Relaxed crystal structures

Rb4Zn3F10 (I4/mmm), relaxed in r2SCAN+rVV10:
{"group": "I4/mmm", "cell": {"a": 4.093, "c": 29.911}, "sites": [["Rb", "4e", 0, 0, 0.2971], ["Rb", "4e", 0, 0, 0.432], ["Zn", "2a", 0, 0, 0], ["Zn", "4e", 0, 0, 0.1367], ["F", "4c", 0, 0.5, 0], ["F", "4e", 0, 0, 0.0682], ["F", "4e", 0, 0, 0.2038], ["F", "8g", 0, 0.5, 0.1362]]}

MgZnSnO4 (P4122), relaxed in r2SCAN+rVV10:
{"group": "P4_122", "cell": {"a": 6.081, "c": 8.597}, "sites": [["Mg", "4a", 0, 0.2317, 0], ["Sn", "4b", 0.5, 0.2329, 0], ["Zn", "4c", 0.2507, 0.2507, 0.375], ["O", "8d", 0.9888, 0.2519, 0.2411], ["O", "8d", 0.5238, 0.2536, 0.241]]}
